Relaxed surfaces of ZnTiO3 (R3c)

Miller indices refer to the conventional cell with roughly a = 5.1 Å, c = 13.7 Å. A slab's termination, or an adsorbate's site, needn't be the most stable one. Unless it was free, the lattice is the bulk crystal's, which may come from another functional.

A (01-15) slab (30 O, 10 Ti and 10 Zn atoms), relaxed in r2SCAN with the first 18 atoms held:
50
Lattice="5.0828 0 0 2.5414 8.6502 0 0 0 26.0958" pbc="T T F"
Zn 2.541 4.509 11.146
Ti 2.541 1.198 11.385
O 3.523 2.776 11.414
O 6.97 6.564 11.749
O 0.905 1.814 12.014
Zn 5.083 6.967 12.312
Ti 5.083 3.656 12.551
O 4.101 5.234 12.58
O 3.196 0.372 12.915
O 1.636 4.273 13.18
Zn 5.083 0.776 13.478
Ti 2.541 6.115 13.717
O 3.523 7.693 13.746
O 4.428 2.83 14.081
O 5.988 6.731 14.346
Zn 2.541 3.234 14.644
O 1.559 1.501 14.912
Ti 5.083 8.573 14.883
O 2.484 1.027 6.986
O 1.538 4.064 7.703
Zn 2.237 5.843 7.896
Zn 4.711 8.082 7.892
Ti 2.473 2.463 8.009
O 5.46 6.36 8.329
O 2.887 7.587 8.307
O 4.198 3.033 8.462
Ti 4.96 4.705 9.006
O 1.812 1.754 9.538
O 3.341 5.418 9.636
Zn 5.017 1.999 10.001
Ti 2.633 7.5 10.21
O 4.086 0.321 10.308
O 5.718 4.193 10.577
O 4.184 8.03 10.907
O 3.176 5.303 15.247
O 4.151 0.502 15.51
Zn 5.071 5.422 15.461
Ti 5.07 2.345 16.114
O 6.065 3.96 16.229
O 4.425 7.657 16.428
O 3.474 3.058 16.613
Zn 2.558 8.131 16.929
Ti 2.589 4.517 17.492
O 6.753 6.506 17.536
O 0.422 1.329 17.553
Ti 5.079 7.004 18.076
O 4.053 5.506 18.159
Zn 1.983 1.634 18.685
O 2.11 3.504 18.814
O 4.987 8.505 19.025

A (11-20) slab (30 O, 10 Ti and 10 Zn atoms), relaxed in r2SCAN:
50
Lattice="5.442 0 0 0.6946 7.414 0 0 0 26.8296" pbc="T T F"
O 4.918 6.92 7.4
O 1.274 3.991 7.54
O 2.542 1.773 7.767
Zn 0.574 5.626 8.203
Zn 0.569 2.127 8.32
Ti 2.879 0.047 8.37
Ti 2.803 3.644 8.504
O 3.074 5.491 8.848
O 0.844 0.298 9.166
O 4.578 3.078 9.233
O 3.626 0.33 10.03
O 1.884 3.125 10.034
O 5.723 5.466 10.218
Ti 0.078 0.003 10.789
Zn 3.59 5.776 10.789
Zn 3.338 2.071 10.931
Ti 5.73 3.744 10.926
O 5.408 1.754 11.503
O 3.927 4.032 11.77
O 2.206 6.774 11.823
O 1.182 4.027 12.525
O 4.911 6.791 12.457
O 2.663 1.753 12.782
Zn 0.56 2.084 13.404
Zn 0.908 5.791 13.426
Ti 3.456 7.398 13.365
Ti 3.109 3.691 13.464
O 3.01 5.46 14.047
O 0.835 0.32 14.305
O 4.564 3.084 14.373
O 1.859 3.067 15.007
O 3.58 0.325 15.059
O 5.756 5.461 15.326
Ti 5.382 0.037 15.904
Zn 3.685 5.778 15.899
Zn 3.242 2.069 16.041
Ti 0.425 3.71 16.041
O 5.376 1.759 16.612
O 3.974 4.037 16.8
O 2.232 6.832 16.795
O 4.926 6.785 17.597
O 1.191 4.005 17.663
O 2.727 1.784 17.981
Ti 3.15 7.351 18.325
Ti 3.226 3.754 18.46
Zn 0.916 5.834 18.509
Zn 0.227 1.919 18.627
O 2.889 5.48 19.062
O 0.927 0.284 19.29
O 4.571 3.213 19.43

A (10-14) slab (48 O, 16 Ti and 16 Zn atoms), relaxed in r2SCAN with the first 36 atoms held:
80
Lattice="9.0159 0 0 3.2848 8.3962 0 0 0 25.5365" pbc="T T F"
O 8.624 0.828 10.757
O 3.704 1.432 10.757
O 5.758 5.026 10.757
O 9.854 5.63 10.757
Zn 1.548 1.057 11.231
Zn 4.623 3.156 11.231
Zn 7.698 5.255 11.231
Zn 10.774 7.354 11.231
Ti 7.387 1.965 11.551
Ti 10.462 4.064 11.551
Ti 4.522 6.163 11.551
Ti 7.597 8.262 11.551
O 6.102 0.296 11.804
O 8.44 3.476 11.804
O 3.237 4.494 11.804
O 5.574 7.674 11.804
O 1.692 2.344 12.768
O 5.875 2.821 12.768
O 7.843 6.542 12.768
O 3.009 7.019 12.768
O 3.906 0.685 13.466
O 8.002 1.289 13.466
O 10.057 4.883 13.466
O 5.137 5.487 13.466
Zn 5.846 0.914 13.94
Zn 8.922 3.013 13.94
Zn 2.981 5.112 13.94
Zn 6.056 7.211 13.94
Ti 2.67 1.822 14.261
Ti 5.745 3.921 14.261
Ti 8.82 6.02 14.261
Ti 11.895 8.119 14.261
O 1.385 0.153 14.513
O 3.722 3.333 14.513
O 7.535 4.351 14.513
O 9.873 7.531 14.513
O 8.108 6.79 7.421
O 6.302 3.034 7.461
O 4.295 0.996 8.038
O 5.256 5.741 8.043
O 8.749 1.766 8.105
O 10.488 5.111 8.065
Zn 6.237 1.287 8.221
Zn 6.433 7.308 8.305
Zn 9.348 3.526 8.574
Zn 3.334 5.338 8.609
Ti 6.078 4.208 8.702
Ti 9.166 6.323 8.668
O 10.423 7.971 8.719
O 1.844 0.348 8.908
Ti 8.931 0.275 8.956
Ti 3.197 1.899 8.993
O 4.054 3.544 9.076
O 7.91 4.723 9.128
O 6.403 2.452 10.135
O 1.556 2.908 10.095
O 3.49 6.715 10.096
O 7.764 7.245 10.093
O 1.21 2.807 15.44
O 5.905 2.13 15.476
O 3.219 6.337 15.462
O 7.349 6.871 15.482
O 8.221 0.549 16.221
O 3.388 1.219 16.255
O 5.429 4.672 16.338
Zn 4.263 2.992 16.494
Zn 7.284 4.356 16.811
Ti 7.007 7.973 16.84
Ti 6.709 1.254 16.878
Ti 3.952 5.889 16.999
Ti 10.308 3.416 17.129
O 9.125 4.965 17.125
O 2.996 4.191 17.398
O 5.364 7.301 17.457
Zn 0.606 0.288 17.596
Zn 10.024 6.636 17.557
O 8.803 8.182 17.555
O 7.051 2.673 17.816
O 2.811 6.892 18.089
O 1.045 2.035 18.166

A (11-26) slab (36 O, 12 Ti and 12 Zn atoms), relaxed in r2SCAN with the first 20 atoms held:
60
Lattice="7.4465 0 0 -3.4694 8.0913 0 0 0 24.0346" pbc="T T F"
Zn -1.087 4.323 10.829
Zn 2.636 4.323 10.829
O 0.011 8.036 10.754
O 2.245 2.353 10.922
O 0.905 5.335 10.973
O 5.969 1.12 11.36
Ti 0.524 1.821 11.378
Ti 4.247 1.821 11.378
O 3.735 6.185 11.411
O 4.628 3.629 11.579
O 0.011 3.246 12.456
Zn -0.834 7.625 12.531
Zn 2.89 7.625 12.531
O -1.224 5.655 12.623
O 0.905 0.545 12.675
O 3.735 1.396 13.113
O 2.499 4.422 13.062
Ti 0.778 5.123 13.08
Ti 4.501 5.123 13.08
O 1.159 6.931 13.281
O -0.021 1.512 7.421
O 5.701 3.798 7.373
O 2.454 2.591 7.503
Zn -1.377 5.786 7.503
O 0.754 4.972 7.602
Zn 2.454 5.779 7.642
O 4.238 6.532 7.629
Ti 0.028 3.261 7.905
Zn 1.755 0.789 7.986
O -0.436 7.461 8
Ti 4.015 3.168 8.164
Zn 6.232 0.899 8.919
O 3.466 4.611 9.117
O 2.181 7.112 9.16
O 4.592 1.931 9.307
Ti 4.265 6.616 9.607
Ti 0.37 6.772 9.605
O -0.177 2.978 9.69
O -1.482 5.837 9.694
O 0.61 0.317 9.821
Zn 6.118 2.457 13.566
Zn 2.827 2.719 14.124
O 4.103 6.435 14.251
O 6.201 0.742 14.353
O 4.951 3.769 14.412
O -0.961 7.711 14.82
Ti 0.609 0.262 14.911
O 0.167 4.822 14.9
Ti 4.409 0.141 15.007
O 1.181 2.163 15.014
Zn -1.261 6.037 15.657
O 4.023 1.808 15.885
Ti 0.803 3.566 16.091
O 1.458 7.088 16.184
Ti 4.881 3.411 16.301
Zn 3.127 6.135 16.39
O -3.214 7.879 16.493
O 2.402 4.166 16.591
O 4.851 5.204 16.725
O -0.876 3.105 16.842
